Relaxed structures from a DFT study of these cases:
- Cu (Fm-3m)
- pseudomorphic Cu on Au(110)

They can include metastable forms and reference structures, such as a clean host or a free molecule. Learned potentials proposed many of the starting structures, and made any amorphous part.

Whole layers (Au11Cu), relaxed in r2SCAN+rVV10 with the first 3 atoms held:
12
Lattice="2.8996 0 0 0 4.1007 0 0 0 36.5" pbc="T T F"
Au 0 0 2
Au 1.45 2.05 3.45
Au 0 0 4.9
Au 1.45 2.05 6.351
Au 0 0 7.807
Au 1.45 2.05 9.254
Au 0 0 10.71
Au 1.45 2.05 12.156
Au 0 0 13.633
Au 1.45 2.05 15.023
Au 0 0 16.79
Cu 1.45 2.05 17.541

Whole layers (Au11Cu), relaxed in r2SCAN+rVV10 with the first 3 atoms held:
12
Lattice="2.8996 0 0 0 4.1007 0 0 0 36.5" pbc="T T F"
Au 0 0 2
Au 1.45 2.05 3.45
Au 0 0 4.9
Au 1.448 2.05 6.353
Au 2.896 0 7.804
Au 1.444 2.05 9.258
Au 2.893 4.1 10.704
Au 1.442 2.05 12.163
Au 2.892 4.1 13.626
Au 1.442 2.05 15.033
Au 1.443 4.1 17.006
Cu 2.893 2.05 17.301

Whole layers (Au11Cu), relaxed in PBEsol with the first 3 atoms held:
12
Lattice="2.8872 0 0 0 4.0832 0 0 0 36.3441" pbc="T T F"
Au 0 0 1.992
Au 1.444 2.042 3.435
Au 0 0 4.879
Au 1.444 2.042 6.322
Au 0 0 7.773
Au 1.444 2.042 9.213
Au 0 0 10.664
Au 1.444 2.042 12.102
Au 0 0 13.572
Au 1.444 2.042 14.958
Au 0 0 16.675
Cu 1.444 2.042 17.471

Whole layers (Au11Cu), relaxed in rev-vdW-DF2 with the first 3 atoms held:
12
Lattice="2.9225 0 0 0 4.133 0 0 0 36.7876" pbc="T T F"
Au 0 0 2.016
Au 1.461 2.067 3.477
Au 0 0 4.938
Au 1.461 2.067 6.4
Au 0 0 7.868
Au 1.461 2.067 9.326
Au 0 0 10.794
Au 1.461 2.067 12.25
Au 0 0 13.738
Au 1.461 2.067 15.139
Au 0 0 16.9
Cu 1.461 2.067 17.69

Whole layers (Au11Cu), relaxed in rev-vdW-DF2 with the first 3 atoms held:
12
Lattice="2.9225 0 0 0 4.133 0 0 0 36.7876" pbc="T T F"
Au 0 0 2.016
Au 1.461 2.067 3.477
Au 0 0 4.938
Au 1.457 2.068 6.401
Au 2.913 0.002 7.864
Au 1.447 2.07 9.329
Au 2.903 0.004 10.786
Au 1.437 2.072 12.255
Au 2.895 0.006 13.731
Au 1.431 2.073 15.147
Au 1.428 0.007 17.126
Cu 2.89 2.073 17.454

Whole layers (Au11Cu), relaxed in RPBE with the first 3 atoms held:
12
Lattice="2.9686 0 0 0 4.1982 0 0 0 37.368" pbc="T T F"
Au 0 0 2.048
Au 1.484 2.099 3.532
Au 0 0 5.016
Au 1.484 2.099 6.503
Au 0 0 7.992
Au 1.484 2.099 9.477
Au 0 0 10.963
Au 1.484 2.099 12.448
Au 0 0 13.957
Au 1.484 2.099 15.384
Au 0 0 17.245
Cu 1.484 2.099 17.973

Whole layers (Au11Cu), relaxed in RPBE with the first 3 atoms held:
12
Lattice="2.9686 0 0 0 4.1982 0 0 0 37.368" pbc="T T F"
Au 0 0 2.048
Au 1.484 2.099 3.532
Au 0 0 5.016
Au 1.49 2.1 6.505
Au 0.011 0.001 7.989
Au 1.5 2.101 9.48
Au 0.021 0.002 10.956
Au 1.509 2.102 12.457
Au 0.027 0.003 13.944
Au 1.513 2.102 15.399
Au 1.514 0.003 17.456
Cu 0.029 2.102 17.722

Whole layers (Au11Cu2), relaxed in PBEsol with the first 3 atoms held:
13
Lattice="2.8872 0 0 0 4.0832 0 0 0 36.3441" pbc="T T F"
Au 0 0 1.992
Au 1.444 2.042 3.435
Au 0 0 4.879
Au 1.444 2.041 6.32
Au 0 4.081 7.769
Au 1.444 2.039 9.205
Au 0 4.079 10.663
Au 1.444 2.037 12.086
Au 0 4.078 13.569
Au 1.444 2.036 14.947
Au 0 4.077 16.56
Cu 1.444 2.035 17.516
Cu 1.444 4.077 18.748

Whole layers (Au11Cu2), relaxed in rev-vdW-DF2 with the first 3 atoms held:
13
Lattice="2.9225 0 0 0 4.133 0 0 0 36.7876" pbc="T T F"
Au 0 0 2.016
Au 1.461 2.067 3.477
Au 0 0 4.938
Au 1.461 2.065 6.401
Au 0 4.131 7.867
Au 1.461 2.063 9.322
Au 0 4.129 10.797
Au 1.461 2.061 12.237
Au 0 4.127 13.739
Au 1.461 2.06 15.133
Au 0 4.127 16.772
Cu 1.461 2.06 17.735
Cu 1.461 4.127 18.994

Whole layers (Au11Cu2), relaxed in RPBE with the first 3 atoms held:
13
Lattice="2.9686 0 0 0 4.1982 0 0 0 37.368" pbc="T T F"
Au 0 0 2.048
Au 1.484 2.099 3.532
Au 0 0 5.016
Au 1.484 2.098 6.505
Au 0 4.195 7.992
Au 1.484 2.095 9.472
Au 0 4.193 10.971
Au 1.484 2.092 12.434
Au 0 4.191 13.963
Au 1.484 2.091 15.374
Au 0 4.19 17.059
Cu 1.484 2.091 18.016
Cu 1.484 4.19 19.306

Whole layers (Au11Cu2), relaxed in PBEsol with the first 3 atoms held:
13
Lattice="2.8872 0 0 0 4.0832 0 0 0 36.3441" pbc="T T F"
Au 0 0 1.992
Au 1.444 2.042 3.435
Au 0 0 4.879
Au 1.443 2.042 6.317
Au 2.887 0 7.768
Au 1.443 2.042 9.201
Au 2.886 0 10.658
Au 1.442 2.042 12.087
Au 2.885 0 13.539
Au 1.442 2.042 14.998
Au 2.885 0 16.392
Cu 2.885 2.042 18.014
Cu 1.441 0 18.52

Whole layers (Au11Cu2), relaxed in rev-vdW-DF2 with the first 3 atoms held:
13
Lattice="2.9225 0 0 0 4.133 0 0 0 36.7876" pbc="T T F"
Au 0 0 2.016
Au 1.461 2.067 3.477
Au 0 0 4.938
Au 1.461 2.067 6.397
Au 2.922 0 7.865
Au 1.46 2.066 9.315
Au 2.921 0 10.791
Au 1.46 2.066 12.236
Au 2.921 0 13.709
Au 1.459 2.066 15.183
Au 2.92 0 16.602
Cu 2.92 2.066 18.252
Cu 1.459 0 18.762

Whole layers (Au11Cu2), relaxed in RPBE with the first 3 atoms held:
13
Lattice="2.9686 0 0 0 4.1982 0 0 0 37.368" pbc="T T F"
Au 0 0 2.048
Au 1.484 2.099 3.532
Au 0 0 5.016
Au 1.484 2.099 6.5
Au 2.968 0 7.991
Au 1.483 2.099 9.466
Au 2.967 0 10.967
Au 1.483 2.099 12.432
Au 2.967 0 13.934
Au 1.482 2.099 15.427
Au 2.966 0 16.874
Cu 2.966 2.099 18.553
Cu 1.482 0 19.063

Whole layers (Au11Cu2), relaxed in r2SCAN+rVV10 with the first 3 atoms held:
13
Lattice="2.8996 0 0 0 4.1007 0 0 0 36.5" pbc="T T F"
Au 0 0 2
Au 1.45 2.05 3.45
Au 0 0 4.9
Au 1.45 2.05 6.349
Au 0 0 7.804
Au 1.45 2.05 9.247
Au 0 0 10.705
Au 1.45 2.05 12.149
Au 0 0 13.6
Au 1.45 2.05 15.072
Au 0 0 16.477
Cu 1.45 2.05 17.857
Cu 0 0 18.9

Whole layers (Au11Cu2), relaxed in r2SCAN+rVV10 with the first 3 atoms held:
13
Lattice="2.8996 0 0 0 4.1007 0 0 0 36.5" pbc="T T F"
Au 0 0 2
Au 1.45 2.05 3.45
Au 0 0 4.9
Au 1.45 2.05 6.35
Au 0 0 7.804
Au 1.45 2.05 9.247
Au 0 0 10.711
Au 1.45 2.05 12.14
Au 0 0 13.631
Au 1.45 2.05 15.014
Au 0 0 16.645
Cu 1.45 2.05 17.591
Cu 1.45 0 18.823

Whole layers (Au11Cu2), relaxed in r2SCAN+rVV10 with the first 3 atoms held:
13
Lattice="2.8996 0 0 0 4.1007 0 0 0 36.5" pbc="T T F"
Au 0 0 2
Au 1.45 2.05 3.45
Au 0 0 4.9
Au 1.45 2.05 6.349
Au 0 0 7.803
Au 1.45 2.05 9.247
Au 0 0 10.703
Au 1.45 2.05 12.15
Au 0 0 13.59
Au 1.45 2.05 15.091
Au 0 0 16.449
Cu 0 2.05 17.876
Cu 0 0 19.031

Whole layers (Au11Cu2), relaxed in r2SCAN+rVV10 with the first 3 atoms held:
13
Lattice="2.8996 0 0 0 4.1007 0 0 0 36.5" pbc="T T F"
Au 0 0 2
Au 1.45 2.05 3.45
Au 0 0 4.9
Au 1.45 2.05 6.348
Au 2.899 0 7.805
Au 1.45 2.051 9.245
Au 2.899 0 10.71
Au 1.45 2.051 12.144
Au 0 0.001 13.607
Au 1.452 2.051 15.069
Au 0.003 0.001 16.481
Cu 0.004 2.051 18.113
Cu 1.453 0.001 18.606

Whole layers (Au11Cu3), relaxed in PBEsol with the first 3 atoms held:
14
Lattice="2.8872 0 0 0 4.0832 0 0 0 36.3441" pbc="T T F"
Au 0 0 1.992
Au 1.444 2.042 3.435
Au 0 0 4.879
Au 1.444 2.042 6.319
Au 0 0 7.764
Au 1.444 2.042 9.208
Au 0 0 10.65
Au 1.444 2.042 12.093
Au 0 0 13.547
Au 1.444 2.042 14.955
Au 0 0 16.54
Cu 1.444 2.042 17.513
Cu 1.444 0 18.916
Cu 0 2.042 19.436

Whole layers (Au11Cu3), relaxed in rev-vdW-DF2 with the first 3 atoms held:
14
Lattice="2.9225 0 0 0 4.133 0 0 0 36.7876" pbc="T T F"
Au 0 0 2.016
Au 1.461 2.067 3.477
Au 0 0 4.938
Au 1.461 2.067 6.399
Au 0 0 7.862
Au 1.461 2.067 9.326
Au 2.922 0 10.786
Au 1.461 2.067 12.248
Au 2.922 0 13.721
Au 1.461 2.067 15.149
Au 2.922 0 16.755
Cu 1.461 2.067 17.741
Cu 1.461 0 19.165
Cu 2.922 2.066 19.696

Whole layers (Au11Cu3), relaxed in RPBE with the first 3 atoms held:
14
Lattice="2.9686 0 0 0 4.1982 0 0 0 37.368" pbc="T T F"
Au 0 0 2.048
Au 1.484 2.099 3.532
Au 0 0 5.016
Au 1.484 2.099 6.502
Au 0 0 7.986
Au 1.484 2.099 9.476
Au 0 0 10.956
Au 1.484 2.099 12.446
Au 0 0 13.938
Au 1.484 2.099 15.393
Au 0 0 17.033
Cu 1.484 2.099 18.031
Cu 1.484 0 19.481
Cu 0 2.099 20.025

Whole layers (Au11Cu3), relaxed in r2SCAN+rVV10 with the first 3 atoms held:
14
Lattice="2.8996 0 0 0 4.1007 0 0 0 36.5" pbc="T T F"
Au 0 0 2
Au 1.45 2.05 3.45
Au 0 0 4.9
Au 1.45 2.05 6.348
Au 0 0 7.807
Au 1.45 2.05 9.257
Au 0 0 10.708
Au 1.45 2.05 12.172
Au 0 0 13.598
Au 1.45 2.05 15.114
Au 0 0 16.465
Cu 1.45 2.05 17.932
Cu 0 0 18.91
Cu 0 2.05 19.977

Whole layers (Au11Cu3), relaxed in r2SCAN+rVV10 with the first 3 atoms held:
14
Lattice="2.8996 0 0 0 4.1007 0 0 0 36.5" pbc="T T F"
Au 0 0 2
Au 1.45 2.05 3.45
Au 0 0 4.9
Au 1.45 2.05 6.349
Au 0 0 7.801
Au 1.45 2.05 9.254
Au 0 0 10.702
Au 1.45 2.05 12.153
Au 0 0 13.615
Au 1.45 2.05 15.032
Au 0 0 16.632
Cu 1.45 2.05 17.595
Cu 1.45 0 18.999
Cu 0 2.05 19.512

Whole layers (Au11Cu3), relaxed in r2SCAN+rVV10 with the first 3 atoms held:
14
Lattice="2.8996 0 0 0 4.1007 0 0 0 36.5" pbc="T T F"
Au 0 0 2
Au 1.45 2.05 3.45
Au 0 0 4.9
Au 1.45 2.05 6.35
Au 0 0 7.808
Au 1.45 2.051 9.257
Au 0 0 10.712
Au 1.45 2.051 12.163
Au 0 0 13.628
Au 1.45 2.051 15.048
Au 0 0.001 16.644
Cu 1.45 2.051 17.63
Cu 1.45 0.001 18.897
Cu 1.45 2.051 20.052

Whole layers (Au11Cu3), relaxed in r2SCAN+rVV10 with the first 3 atoms held:
14
Lattice="2.8996 0 0 0 4.1007 0 0 0 36.5" pbc="T T F"
Au 0 0 2
Au 1.45 2.05 3.45
Au 0 0 4.9
Au 1.45 2.05 6.348
Au 0 0 7.81
Au 1.45 2.051 9.254
Au 0 0.001 10.712
Au 1.45 2.051 12.166
Au 0 0.001 13.604
Au 1.45 2.051 15.108
Au 0 0.001 16.478
Cu 0 2.051 18.064
Cu 1.45 0.001 18.68
Cu 1.45 2.051 19.97

Whole layers (Au11Cu3), relaxed in r2SCAN+rVV10 with the first 3 atoms held:
14
Lattice="2.8996 0 0 0 4.1007 0 0 0 36.5" pbc="T T F"
Au 0 0 2
Au 1.45 2.05 3.45
Au 0 0 4.9
Au 1.45 2.052 6.347
Au 0 0.003 7.811
Au 1.45 2.055 9.254
Au 0 0.006 10.714
Au 1.45 2.057 12.166
Au 0 0.005 13.605
Au 1.45 2.053 15.109
Au 0 0.012 16.48
Cu 0 2.085 17.941
Cu 1.45 4.071 18.762
Cu 0 1.431 20.126

Whole layers (Au11Cu3), relaxed in r2SCAN+rVV10 with the first 3 atoms held:
14
Lattice="2.8996 0 0 0 4.1007 0 0 0 36.5" pbc="T T F"
Au 0 0 2
Au 1.45 2.05 3.45
Au 0 0 4.9
Au 1.45 2.05 6.348
Au 0 0 7.805
Au 1.45 2.05 9.255
Au 0 0 10.704
Au 1.45 2.05 12.169
Au 0 0 13.588
Au 1.45 2.05 15.123
Au 0 0 16.449
Cu 0 2.05 17.849
Cu 0 0 19.204
Cu 1.45 2.05 19.728

Whole layers (Au11Cu3), relaxed in r2SCAN+rVV10 with the first 3 atoms held:
14
Lattice="2.8996 0 0 0 4.1007 0 0 0 36.5" pbc="T T F"
Au 0 0 2
Au 1.45 2.05 3.45
Au 0 0 4.9
Au 1.45 2.05 6.347
Au 0 0 7.811
Au 1.45 2.05 9.255
Au 0 0 10.712
Au 1.45 2.05 12.17
Au 0 0 13.601
Au 1.45 2.05 15.12
Au 0 0 16.466
Cu 0 2.05 17.884
Cu 0 0 19.093
Cu 0 2.05 20.261

Whole layers (Au11Cu), relaxed in r2SCAN+rVV10 with the first 3 atoms held:
12
Lattice="2.8996 0 0 0 4.1007 0 0 0 36.5" pbc="T T F"
Au 0 0 2
Au 1.45 2.05 3.45
Au 0 0 4.9
Au 1.45 2.05 6.351
Au 0 0 7.809
Au 1.45 2.05 9.253
Au 0 0 10.72
Au 1.45 2.05 12.148
Au 0 0 13.657
Au 1.45 2.05 15
Cu 0 0 16.452
Au 1.45 2.05 17.659

Whole layers (Au11Cu), relaxed in r2SCAN+rVV10 with the first 3 atoms held:
12
Lattice="2.8996 0 0 0 4.1007 0 0 0 36.5" pbc="T T F"
Au 0 0 2
Au 1.45 2.05 3.45
Au 0 0 4.9
Au 1.449 2.051 6.352
Au 2.897 0.001 7.807
Au 1.446 2.051 9.255
Au 2.896 0.001 10.713
Au 1.445 2.052 12.152
Au 2.896 0.002 13.654
Au 1.446 2.052 15.005
Cu 1.447 0.002 16.681
Au 2.896 2.052 17.46

Whole layers (Au11Cu), relaxed in PBEsol with the first 3 atoms held:
12
Lattice="2.8872 0 0 0 4.0832 0 0 0 36.3441" pbc="T T F"
Au 0 0 1.992
Au 1.444 2.042 3.435
Au 0 0 4.879
Au 1.443 2.042 6.322
Au 2.886 0 7.771
Au 1.442 2.042 9.211
Au 2.885 0.001 10.662
Au 1.441 2.043 12.094
Au 2.884 0.001 13.587
Au 1.441 2.043 14.93
Cu 1.441 0.001 16.593
Au 2.885 2.043 17.373

Whole layers (Au11Cu), relaxed in rev-vdW-DF2 with the first 3 atoms held:
12
Lattice="2.9225 0 0 0 4.133 0 0 0 36.7876" pbc="T T F"
Au 0 0 2.016
Au 1.461 2.067 3.477
Au 0 0 4.938
Au 1.46 2.067 6.4
Au 2.92 0 7.867
Au 1.458 2.067 9.326
Au 2.919 0.001 10.795
Au 1.457 2.067 12.244
Au 2.917 0.001 13.758
Au 1.456 2.067 15.119
Cu 1.455 0.001 16.802
Au 2.916 2.067 17.603

Whole layers (Au11Cu), relaxed in RPBE with the first 3 atoms held:
12
Lattice="2.9686 0 0 0 4.1982 0 0 0 37.368" pbc="T T F"
Au 0 0 2.048
Au 1.484 2.099 3.532
Au 0 0 5.016
Au 1.484 2.099 6.503
Au 2.968 0 7.992
Au 1.484 2.099 9.477
Au 2.968 0.001 10.967
Au 1.483 2.1 12.444
Au 2.968 0.001 13.98
Au 1.484 2.1 15.364
Cu 1.484 0.001 17.09
Au 2.968 2.1 17.887
